Relaxed structures: Fm-3m KCl(100) on Fm-3m RbH(100)

1 cell of KCl(100) on 1 of RbH(100), with [01-1] along [011]; the film is strained by −4.5% and −4.5% in the plane and +0.8% along its normal. The learned potential PET-MAD placed the film on the substrate, for up to three pairs of terminations. DFT then relaxed up to 6 Å on each side of the interface, with the rest of the substrate held and the rest of the film rigid, and the same atoms of each slab alone.

The interface (6 Cl, 7 H, 6 K and 7 Rb atoms), relaxed in r2SCAN+rVV10:
26
Lattice="4.2148 0 0 0 4.2148 0 0 0 50.4" pbc="T T F"
Rb 4.214 4.213 6.843
H 2.102 2.103 6.917
H 4.213 0.002 9.808
Rb 2.117 2.116 9.822
Rb 0 0 12.803
H 2.107 2.107 12.803
H 0 0 15.783
Rb 2.107 2.107 15.783
Rb 0 0 18.763
H 2.107 2.107 18.763
H 0.032 0.02 21.701
Rb 2.14 2.127 21.737
Rb 0.059 0.038 24.671
H 2.167 2.146 24.74
K 2.184 2.158 27.759
Cl 0.077 0.051 27.871
Cl 2.197 2.162 30.942
K 0.09 0.055 30.989
Cl 0.093 0.055 34.118
K 2.201 2.162 34.118
K 0.093 0.055 37.265
Cl 2.201 2.162 37.265
Cl 0.098 0.059 40.414
K 2.207 2.167 40.414
K 0.093 0.057 43.541
Cl 2.2 2.165 43.564

The strained slab of Fm-3m KCl(100) alone (6 Cl and 6 K atoms), relaxed in r2SCAN+rVV10:
12
Lattice="4.2148 0 0 0 4.2148 0 0 0 28.8" pbc="T T F"
Cl 0.115 0.073 6.528
K 2.218 2.18 6.553
K 0.102 0.059 9.675
Cl 2.21 2.171 9.677
Cl 0.099 0.054 12.827
K 2.206 2.161 12.827
K 0.099 0.054 15.973
Cl 2.206 2.161 15.973
Cl 0.104 0.058 19.122
K 2.212 2.166 19.122
K 0.099 0.056 22.249
Cl 2.206 2.164 22.272
